Relaxed structures: Pnnm Bi2O2S(110) on R-3m Bi2GeTe4(0001)

2 cells of Bi2O2S(110) on 6 of Bi2GeTe4(0001), with [001] along [10-10]; the film is strained by +3.7% and −2.2% in the plane and −0.2% along its normal. The learned potential PET-MAD placed the film on the substrate, for up to three pairs of terminations. DFT then relaxed up to 6 Å on each side of the interface, with the rest of the substrate held and the rest of the film rigid, and the same atoms of each slab alone.

The interface (72 Bi, 12 Ge, 48 O, 24 S and 48 Te atoms), relaxed in r2SCAN+rVV10:
204
Lattice="0 7.5043 0 -12.9978 0 0 0 0 64" pbc="T T F"
Te -10.829 1.252 7.526
Te -6.496 1.252 7.526
Te -2.163 1.252 7.526
Te -12.995 5.005 7.526
Te -8.662 5.005 7.526
Te -4.33 5.005 7.526
Bi -12.992 0.002 9.269
Bi -8.66 0.002 9.269
Bi -4.327 0.002 9.269
Bi -10.826 3.754 9.269
Bi -6.493 3.754 9.269
Bi -2.161 3.754 9.269
Te -12.996 2.503 11.377
Te -8.663 2.503 11.377
Te -4.331 2.503 11.377
Te -10.829 6.255 11.377
Te -6.497 6.255 11.377
Te -2.164 6.255 11.377
Ge -10.831 1.251 13.014
Ge -6.499 1.251 13.014
Ge -2.166 1.251 13.014
Ge -8.665 5.003 13.014
Ge -4.333 5.003 13.014
Ge 0 5.003 13.014
Te -8.665 0 14.661
Te -4.333 0 14.661
Te 0 0 14.661
Te -10.831 3.752 14.661
Te -6.499 3.752 14.661
Te -2.166 3.752 14.661
Bi -8.665 2.501 16.753
Bi -4.333 2.501 16.753
Bi 0 2.501 16.753
Bi -10.831 6.254 16.753
Bi -6.499 6.254 16.753
Bi -2.166 6.254 16.753
Te -10.831 1.251 18.499
Te -6.499 1.251 18.499
Te -2.166 1.251 18.499
Te -8.665 5.003 18.499
Te -4.333 5.003 18.499
Te 0 5.003 18.499
Te -8.665 0 21.62
Te -4.333 0 21.62
Te 0 0 21.62
Te -10.831 3.752 21.62
Te -6.499 3.752 21.62
Te -2.166 3.752 21.62
Bi -8.665 2.501 23.366
Bi -4.333 2.501 23.366
Bi 0 2.501 23.366
Bi -10.831 6.254 23.366
Bi -6.499 6.254 23.366
Bi -2.166 6.254 23.366
Te -10.831 1.251 25.459
Te -6.499 1.251 25.459
Te -2.166 1.251 25.459
Te -8.665 5.003 25.459
Te -4.333 5.003 25.459
Te 0 5.003 25.459
Ge -8.665 0 27.106
Ge -4.333 0 27.106
Ge 0 0 27.106
Ge -10.831 3.752 27.106
Ge -6.499 3.752 27.106
Ge -2.166 3.752 27.106
Te -12.985 2.519 28.756
Te -8.67 2.511 28.769
Te -4.319 2.503 28.753
Te -10.839 6.263 28.765
Te -6.502 6.267 28.763
Te -2.179 6.259 28.759
Bi -2.139 1.232 30.85
Bi -6.502 1.307 30.825
Bi -0.015 5.05 30.842
Bi -10.857 1.226 30.872
Bi -8.625 4.987 30.865
Bi -4.349 4.97 30.85
Te -4.331 0.003 32.528
Te -10.86 3.775 32.55
Te -8.626 0.026 32.574
Te -2.163 3.751 32.589
Te -0.004 0.007 32.663
Te -6.503 3.763 32.66
Bi -3.578 1.739 35.613
Bi -3.587 5.49 35.609
O -4.976 3.599 35.729
O -4.977 7.352 35.757
Bi -9.97 3.583 35.931
Bi -10.001 7.335 35.917
O -11.285 1.724 36.101
O -11.284 5.445 36.105
S -1.869 7.349 36.741
S -1.874 3.602 36.772
S -8.181 1.688 37.01
S -8.179 5.482 37.003
O -4.524 1.727 37.583
O -4.525 5.468 37.584
Bi -5.757 3.6 37.733
Bi -5.762 7.352 37.746
O -10.867 3.586 37.931
O -10.885 7.34 37.918
Bi -12.037 1.715 38.173
Bi -12.036 5.457 38.175
Bi -2.705 1.72 39.118
Bi -2.705 5.467 39.116
O -4.072 3.594 39.465
O -4.067 7.346 39.464
Bi -9.054 3.592 39.579
Bi -9.055 7.346 39.573
O -10.452 1.713 39.803
O -10.451 5.466 39.803
S -0.682 3.59 40.493
S -0.674 7.343 40.494
S -7.02 1.712 40.681
S -7.019 5.464 40.68
O -3.428 1.714 41.273
O -3.428 5.466 41.273
Bi -4.7 3.592 41.621
Bi -4.7 7.344 41.621
O -9.782 3.593 41.678
O -9.782 7.345 41.678
Bi -11.005 1.72 42.175
Bi -11.005 5.473 42.175
Bi -1.619 1.721 42.608
Bi -1.619 5.473 42.608
O -2.865 3.591 43.117
O -2.865 7.343 43.117
Bi -7.916 3.601 43.183
Bi -7.916 7.353 43.183
O -9.214 1.718 43.529
O -9.214 5.47 43.529
S -5.719 1.713 44.226
S -12.216 3.59 44.24
S -5.719 5.466 44.226
S -12.216 7.342 44.24
O -2.189 1.714 44.947
O -2.189 5.466 44.947
Bi -3.46 3.592 45.295
Bi -3.46 7.344 45.295
O -8.543 3.593 45.352
O -8.543 7.345 45.352
Bi -9.765 1.72 45.848
Bi -9.765 5.473 45.848
Bi -0.379 1.721 46.281
Bi -0.379 5.473 46.281
O -1.626 3.591 46.791
O -1.626 7.343 46.791
Bi -6.677 3.601 46.857
Bi -6.677 7.353 46.857
O -7.975 1.718 47.203
O -7.975 5.47 47.203
S -4.479 1.713 47.9
S -10.976 3.59 47.913
S -4.479 5.466 47.9
S -10.976 7.342 47.913
O -0.95 1.714 48.62
O -0.95 5.466 48.62
O -7.303 3.593 49.026
Bi -2.221 3.592 48.968
O -7.303 7.345 49.026
Bi -2.221 7.344 48.968
Bi -8.526 1.72 49.522
Bi -8.526 5.473 49.522
Bi -12.138 1.721 49.955
Bi -12.138 5.473 49.955
Bi -5.437 3.601 50.53
O -0.386 3.591 50.464
O -0.386 7.343 50.464
Bi -5.437 7.353 50.53
O -6.736 1.718 50.876
O -6.736 5.47 50.876
S -3.24 1.713 51.574
S -9.737 3.59 51.587
S -3.24 5.466 51.574
S -9.737 7.342 51.587
O -12.733 1.718 52.327
O -12.733 5.47 52.327
Bi -1.103 3.6 52.584
Bi -1.103 7.352 52.584
O -6.117 3.598 52.674
O -6.117 7.35 52.674
Bi -7.431 1.73 53.051
Bi -7.431 5.482 53.051
Bi -11.086 1.72 53.859
Bi -11.086 5.472 53.859
O -12.284 3.594 54.18
O -12.284 7.346 54.18
Bi -4.351 3.601 54.4
Bi -4.351 7.353 54.4
O -5.645 1.722 54.541
O -5.645 5.474 54.541
S -2.001 1.713 55.083
S -2.001 5.465 55.083
S -8.293 3.584 55.307
S -8.293 7.336 55.307
O -11.852 1.719 55.984
O -11.852 5.471 55.984
Bi -0.109 3.599 56.181
Bi -0.109 7.351 56.181
O -5.197 3.598 56.388
O -5.197 7.35 56.388
Bi -6.57 1.743 56.502
Bi -6.57 5.495 56.502

The strained slab of Pnnm Bi2O2S(110) alone (48 Bi, 48 O and 24 S atoms), relaxed in r2SCAN+rVV10:
120
Lattice="0 7.5043 0 -12.9978 0 0 0 0 34.56" pbc="T T F"
Bi -3.582 1.714 6.829
Bi -3.582 5.466 6.83
O -4.957 3.586 6.957
O -4.957 7.338 6.957
Bi -9.996 3.589 7.143
Bi -9.997 7.341 7.143
O -11.287 1.71 7.331
O -11.287 5.462 7.332
S -1.882 3.587 7.987
S -1.881 7.339 7.988
S -8.211 1.707 8.242
S -8.211 5.459 8.242
O -4.525 1.71 8.784
O -4.525 5.462 8.785
Bi -5.754 3.588 8.95
Bi -5.754 7.34 8.95
O -10.877 3.587 9.131
O -10.877 7.339 9.131
Bi -12.04 1.711 9.397
Bi -12.04 5.463 9.397
Bi -2.706 1.717 10.338
Bi -2.706 5.47 10.338
O -4.085 3.586 10.675
O -4.085 7.338 10.675
Bi -9.057 3.591 10.796
Bi -9.057 7.344 10.796
O -10.46 1.71 11.019
O -10.46 5.462 11.019
S -0.692 3.584 11.707
S -0.692 7.336 11.707
S -7.026 1.707 11.895
S -7.026 5.459 11.895
O -3.442 1.709 12.49
O -3.442 5.462 12.49
Bi -4.713 3.587 12.838
Bi -4.713 7.339 12.838
O -9.795 3.588 12.895
O -9.795 7.34 12.895
Bi -11.018 1.716 13.391
Bi -11.018 5.468 13.391
Bi -1.632 1.716 13.824
Bi -1.632 5.468 13.824
O -2.878 3.586 14.334
O -2.878 7.339 14.334
Bi -7.929 3.596 14.4
Bi -7.929 7.348 14.4
O -9.228 1.713 14.746
O -9.228 5.465 14.746
S -5.732 1.709 15.443
S -5.732 5.461 15.443
S -12.229 3.585 15.456
S -12.229 7.337 15.456
O -2.202 1.709 16.163
O -2.202 5.462 16.163
Bi -3.474 3.587 16.512
Bi -3.474 7.339 16.512
O -8.556 3.588 16.569
O -8.556 7.34 16.569
Bi -9.779 1.716 17.065
Bi -9.779 5.468 17.065
Bi -0.393 1.716 17.498
Bi -0.393 5.468 17.498
O -1.639 3.586 18.007
O -1.639 7.339 18.007
Bi -6.69 3.596 18.073
Bi -6.69 7.348 18.073
O -7.988 1.713 18.419
O -7.988 5.465 18.419
S -4.492 1.709 19.117
S -10.99 3.585 19.13
S -4.492 5.461 19.117
S -10.99 7.337 19.13
O -0.963 1.709 19.837
O -0.963 5.462 19.837
O -7.316 3.588 20.242
Bi -2.234 3.587 20.185
O -7.316 7.34 20.242
Bi -2.234 7.339 20.185
Bi -8.539 1.716 20.739
Bi -8.539 5.468 20.739
Bi -12.151 1.716 21.172
Bi -12.151 5.468 21.172
Bi -5.45 3.596 21.747
O -0.399 3.586 21.681
Bi -5.45 7.348 21.747
O -0.399 7.339 21.681
O -6.749 1.713 22.093
O -6.749 5.465 22.093
S -3.253 1.709 22.79
S -9.75 3.585 22.804
S -3.253 5.461 22.79
S -9.75 7.337 22.804
O -12.747 1.713 23.544
O -12.747 5.465 23.544
Bi -1.116 3.595 23.801
Bi -1.116 7.347 23.801
O -6.131 3.593 23.891
O -6.131 7.345 23.891
Bi -7.445 1.725 24.267
Bi -7.445 5.477 24.267
Bi -11.099 1.715 25.076
Bi -11.099 5.467 25.076
O -12.297 3.589 25.397
O -12.297 7.342 25.397
Bi -4.364 3.596 25.616
Bi -4.364 7.348 25.616
O -5.659 1.717 25.758
O -5.659 5.469 25.758
S -2.015 1.708 26.3
S -2.015 5.46 26.3
S -8.307 3.579 26.524
S -8.307 7.331 26.524
O -11.866 1.714 27.201
O -11.866 5.466 27.201
Bi -0.122 3.594 27.397
Bi -0.122 7.346 27.397
O -5.21 3.593 27.605
O -5.21 7.346 27.605
Bi -6.583 1.738 27.719
Bi -6.583 5.49 27.719
